Relaxed structures: Cmcm Hf3AlN(021) on Fm-3m NaBr(100)

4 cells of Hf3AlN(021) on 8 of NaBr(100), with [31-2] along [010]; the film is strained by +1.8% and −1.4% in the plane and +0.1% along its normal. The learned potential PET-MAD placed the film on the substrate, for up to three pairs of terminations. DFT then relaxed up to 6 Å on each side of the interface, with the rest of the substrate held and the rest of the film rigid, and the same atoms of each slab alone.

The interface (24 Al, 56 Br, 72 Hf, 24 N and 56 Na atoms), relaxed in r2SCAN+rVV10:
232
Lattice="-8.3299 8.3299 0 -4.165 -12.4949 0 0 0 48" pbc="T T F"
Br -6.246 -6.253 7.341
Br -10.411 -2.088 7.341
Br -6.246 -2.088 7.341
Br -2.081 -2.088 7.341
Br -10.411 2.077 7.341
Br -6.246 2.077 7.341
Br -2.081 2.077 7.341
Br -6.246 6.242 7.341
Na -4.162 -8.333 7.471
Na -8.327 -4.168 7.471
Na -4.162 -4.168 7.471
Na -8.327 -0.003 7.471
Na -4.162 -0.003 7.471
Na -8.327 4.162 7.471
Na -4.162 4.162 7.471
Na -8.327 8.327 7.471
Na -6.239 -10.41 10.332
Na -10.404 -6.245 10.332
Na -6.239 -6.245 10.332
Na -10.404 -2.08 10.332
Na -6.239 -2.08 10.332
Na -2.074 -2.08 10.332
Na -10.404 2.085 10.332
Na -6.239 2.085 10.332
Br -4.165 -8.333 10.37
Br -8.33 -4.168 10.37
Br -4.165 -4.168 10.37
Br -8.33 -0.003 10.37
Br -4.165 -0.003 10.37
Br 0 -0.003 10.37
Br -8.33 4.162 10.37
Br -4.165 4.162 10.37
Na -4.165 -8.33 13.302
Br -6.247 -6.247 13.302
Br -2.083 -6.247 13.302
Na -8.33 -4.165 13.302
Na -4.165 -4.165 13.302
Br -10.412 -2.082 13.302
Br -6.247 -2.083 13.302
Br -2.083 -2.082 13.302
Na -8.33 0 13.302
Na -4.165 0 13.302
Na 0 0 13.302
Br -6.247 2.082 13.302
Br -2.082 2.082 13.302
Na -8.33 4.165 13.302
Na -4.165 4.165 13.302
Br -6.247 6.247 13.302
Br -4.165 -8.33 16.247
Na -6.247 -6.247 16.247
Na -2.083 -6.247 16.247
Br -8.33 -4.165 16.247
Br -4.165 -4.165 16.247
Na -10.412 -2.082 16.247
Na -6.247 -2.083 16.247
Na -2.083 -2.082 16.247
Br -8.33 0 16.247
Br -4.165 0 16.247
Br 0 0 16.247
Na -6.247 2.082 16.247
Na -2.083 2.083 16.247
Br -8.33 4.165 16.247
Br -4.165 4.165 16.247
Na -6.247 6.247 16.247
Na -4.165 -8.33 19.192
Br -6.247 -6.247 19.192
Br -2.083 -6.247 19.192
Na -8.33 -4.165 19.192
Na -4.165 -4.165 19.192
Br -10.412 -2.082 19.192
Br -6.247 -2.083 19.192
Br -2.083 -2.082 19.192
Na -8.33 0 19.192
Na -4.165 0 19.192
Na 0 0 19.192
Br -6.247 2.082 19.192
Br -2.083 2.083 19.192
Na -8.33 4.165 19.192
Na -4.165 4.165 19.192
Br -6.247 6.247 19.192
Na -2.017 1.988 22.014
Na -6.224 6.198 22.021
Br -4.124 -8.399 22.147
Br -8.326 -8.325 22.105
Na -6.168 -6.313 22.133
Na -2.141 -6.227 22.1
Br -12.393 -4.264 22.133
Na -6.273 -2.027 22.149
Na -2.196 -2.011 22.055
Br -4.268 0.113 22.106
Na -6.37 2.136 22.136
Br -8.416 4.243 22.138
Br -4.232 -4.171 22.197
Na -10.358 -2.157 22.214
Br -8.404 0.037 22.225
Br -8.275 -4.279 22.297
Br -2.278 -1.894 24.84
Br -1.921 1.808 24.792
Na -3.869 3.752 24.87
Br -6.267 -1.775 25.02
Br -2.33 -6.255 25.07
Br -6.547 2.737 25.063
Na -4.005 -8.78 25.176
Br -6.067 -6.65 25.215
Br -10.338 -2.479 25.188
Na -4.248 0.282 25.244
Na -8.858 4.359 25.159
Na -8.32 8.132 25.213
Na -7.928 -4.059 25.313
Na -4.219 -3.916 25.413
Na -8.395 0.181 25.411
Br -9.473 -6.469 26.328
N -4.903 -9.172 27.512
N -3.954 2.15 27.512
N -10.094 0.099 27.592
N -7.032 1.022 27.648
Hf -5.619 -7.319 27.918
Hf -2.448 -6.323 27.914
Hf -7.66 2.939 28.062
Hf -4.578 3.979 28.125
Al -10.436 -3.793 28.439
Al -7.173 -2.789 28.377
Al -4.141 -1.794 28.394
Al -0.97 -0.701 28.396
Hf -2.1 2.083 28.449
Hf -3.165 -9.319 28.601
Hf -5.239 0.971 28.625
Hf -7.029 5.952 28.648
Hf -8.045 -5.422 28.732
Hf -1.771 -3.401 28.68
Hf -8.388 -0.035 28.712
Hf -4.89 -4.411 28.788
N -9.256 -6.995 29.67
N -6.126 -5.988 29.666
N -2.961 -4.977 29.672
N -8.182 4.427 29.679
Hf -12.239 -3.604 30.62
Hf -9.092 -2.61 30.596
Hf -5.973 -1.576 30.605
Hf -2.854 -0.524 30.572
Hf -7.289 -7.574 30.668
Hf -4.16 -6.564 30.661
Hf -9.369 2.815 30.677
Hf -6.244 3.871 30.692
Al -4.97 -9.258 30.879
Al -10.162 0.118 30.941
Al -7.007 1.182 30.928
Al -3.868 2.213 30.859
Hf -9.795 -5.54 31.277
Hf -6.641 -4.509 31.308
Hf -3.51 -3.468 31.294
Hf -8.749 5.913 31.278
N -10.527 -3.535 32.046
N -7.399 -2.507 32.046
N -4.272 -1.458 32.038
N -1.167 -0.408 32.038
Hf -11.27 -1.557 32.833
Hf -8.147 -0.516 32.833
Hf -5.023 0.525 32.833
Hf -1.899 1.567 32.833
Al -7.79 -6.206 33.211
Al -4.666 -5.165 33.211
Al -1.542 -4.123 33.211
Al -6.748 5.248 33.211
Hf -5.428 -7.866 33.41
Hf -2.305 -6.825 33.41
Hf -7.511 2.546 33.41
Hf -4.387 3.587 33.41
Hf -11.933 -4.528 33.475
Hf -8.809 -3.487 33.475
Hf -5.686 -2.446 33.475
Hf -2.562 -1.405 33.475
N -6.614 -9.42 34.436
N -3.49 -8.379 34.436
N -8.696 0.993 34.436
N -5.572 2.034 34.436
Hf -9.624 -5.984 35.396
Hf -6.5 -4.942 35.396
Hf -3.377 -3.901 35.396
Hf -8.583 5.47 35.396
Hf -4.672 -9.933 35.463
Hf -9.878 -0.562 35.463
Hf -6.755 0.48 35.463
Hf -3.631 1.521 35.463
Al -10.644 -3.263 35.659
Al -7.52 -2.222 35.659
Al -4.396 -1.18 35.659
Al -1.272 -0.139 35.659
Hf -7.16 -7.914 36.053
Hf -4.036 -6.873 36.053
Hf -9.243 2.498 36.053
Hf -6.119 3.54 36.053
N -7.915 -5.918 36.836
N -4.792 -4.876 36.836
N -1.668 -3.835 36.836
N -6.874 5.536 36.836
Hf -8.658 -3.924 37.623
Hf -5.534 -2.883 37.623
Hf -2.411 -1.842 37.623
Hf -7.617 7.529 37.623
Al -5.149 -8.568 38.002
Al -10.355 0.803 38.002
Al -7.231 1.845 38.002
Al -4.108 2.886 38.002
Hf -11.141 -1.904 38.095
Hf -8.017 -0.862 38.095
Hf -4.893 0.179 38.095
Hf -1.77 1.22 38.095
Hf -9.334 -6.896 38.278
Hf -6.21 -5.854 38.278
Hf -3.087 -4.813 38.278
Hf -8.293 4.558 38.278
N -4.021 -11.737 39.138
N -9.227 -2.365 39.138
N -6.104 -1.324 39.138
N -2.98 -0.283 39.138
Hf -6.957 -8.327 40.152
Hf -3.833 -7.286 40.152
Hf -10.438 -3.866 40.236
Hf -7.314 -2.824 40.236
Hf -4.19 -1.783 40.236
Hf -1.066 -0.742 40.236
Hf -9.04 2.085 40.152
Hf -5.916 3.127 40.152
Al -8.101 -5.57 40.532
Al -4.977 -4.529 40.532
Al -1.853 -3.488 40.532
Al -7.06 5.883 40.532
Hf -4.544 -10.224 40.689
Hf -9.75 -0.853 40.689
Hf -6.626 0.189 40.689
Hf -3.502 1.23 40.689

The strained slab of Cmcm Hf3AlN(021) alone (24 Al, 72 Hf and 24 N atoms), relaxed in r2SCAN+rVV10:
120
Lattice="-8.3299 8.3299 0 -4.165 -12.4949 0 0 0 26.88" pbc="T T F"
N -4.957 -9.295 6.894
N -10.164 0.077 6.894
N -7.04 1.118 6.894
N -3.916 2.159 6.894
Hf -5.611 -7.454 7.405
Hf -2.487 -6.413 7.405
Hf -7.693 2.958 7.405
Hf -4.569 3.999 7.405
Al -10.352 -3.902 7.661
Al -7.229 -2.861 7.661
Al -4.105 -1.82 7.661
Al -0.982 -0.779 7.661
Hf -3.164 -9.453 7.853
Hf -8.37 -0.081 7.853
Hf -5.246 0.96 7.853
Hf -2.123 2.001 7.853
Hf -8.036 -5.521 8.035
Hf -4.912 -4.479 8.035
Hf -1.789 -3.438 8.035
Hf -6.995 5.933 8.035
N -9.24 -7.062 9.025
N -6.116 -6.021 9.025
N -2.993 -4.98 9.025
N -8.199 4.391 9.025
Hf -12.22 -3.694 9.886
Hf -9.096 -2.653 9.886
Hf -5.972 -1.612 9.886
Hf -2.848 -0.571 9.886
Hf -7.29 -7.631 10.021
Hf -4.166 -6.59 10.021
Hf -9.372 2.781 10.021
Hf -6.248 3.823 10.021
Al -4.944 -9.291 10.188
Al -10.15 0.08 10.188
Al -7.026 1.121 10.188
Al -3.903 2.163 10.188
Hf -9.78 -5.585 10.612
Hf -6.656 -4.543 10.612
Hf -3.533 -3.502 10.612
Hf -8.739 5.869 10.612
N -10.532 -3.57 11.338
N -7.408 -2.529 11.338
N -4.284 -1.488 11.338
N -1.161 -0.446 11.338
Hf -11.274 -1.594 12.148
Hf -8.151 -0.552 12.148
Hf -5.027 0.489 12.148
Hf -1.903 1.53 12.148
Al -7.794 -6.243 12.525
Al -4.67 -5.201 12.525
Al -1.546 -4.16 12.525
Al -6.752 5.211 12.525
Hf -5.432 -7.903 12.724
Hf -2.309 -6.862 12.724
Hf -7.515 2.51 12.724
Hf -4.391 3.551 12.724
Hf -11.937 -4.565 12.79
Hf -8.813 -3.524 12.79
Hf -5.69 -2.482 12.79
Hf -2.566 -1.441 12.79
N -6.618 -9.457 13.75
N -3.494 -8.415 13.75
N -8.7 0.956 13.75
N -5.577 1.997 13.75
Hf -9.628 -6.02 14.711
Hf -6.504 -4.979 14.711
Hf -3.381 -3.938 14.711
Hf -8.587 5.433 14.711
Hf -4.676 -9.969 14.777
Hf -9.882 -0.598 14.777
Hf -6.759 0.443 14.777
Hf -3.635 1.484 14.777
Al -10.648 -3.3 14.974
Al -7.524 -2.258 14.974
Al -4.4 -1.217 14.974
Al -1.276 -0.176 14.974
Hf -7.164 -7.951 15.368
Hf -4.04 -6.909 15.368
Hf -9.247 2.462 15.368
Hf -6.123 3.503 15.368
N -7.919 -5.954 16.15
N -4.796 -4.913 16.15
N -1.672 -3.872 16.15
N -6.878 5.499 16.15
Hf -8.662 -3.961 16.938
Hf -5.538 -2.92 16.938
Hf -2.414 -1.879 16.938
Hf -7.621 7.492 16.938
Al -5.153 -8.605 17.317
Al -10.359 0.767 17.317
Al -7.236 1.808 17.317
Al -4.112 2.849 17.317
Hf -11.145 -1.94 17.409
Hf -8.021 -0.899 17.409
Hf -4.897 0.142 17.409
Hf -1.774 1.183 17.409
Hf -9.338 -6.932 17.593
Hf -6.214 -5.891 17.593
Hf -3.091 -4.85 17.593
Hf -8.297 4.521 17.593
N -4.025 -11.773 18.452
N -9.231 -2.402 18.452
N -6.108 -1.361 18.452
N -2.984 -0.32 18.452
Hf -6.961 -8.364 19.466
Hf -3.837 -7.322 19.466
Hf -9.043 2.049 19.466
Hf -5.92 3.09 19.466
Hf -10.441 -3.902 19.55
Hf -7.318 -2.861 19.55
Hf -4.194 -1.82 19.55
Hf -1.07 -0.779 19.55
Al -8.105 -5.607 19.847
Al -4.981 -4.566 19.847
Al -1.857 -3.525 19.847
Al -7.064 5.847 19.847
Hf -4.548 -10.261 20.004
Hf -9.754 -0.89 20.004
Hf -6.63 0.152 20.004
Hf -3.506 1.193 20.004
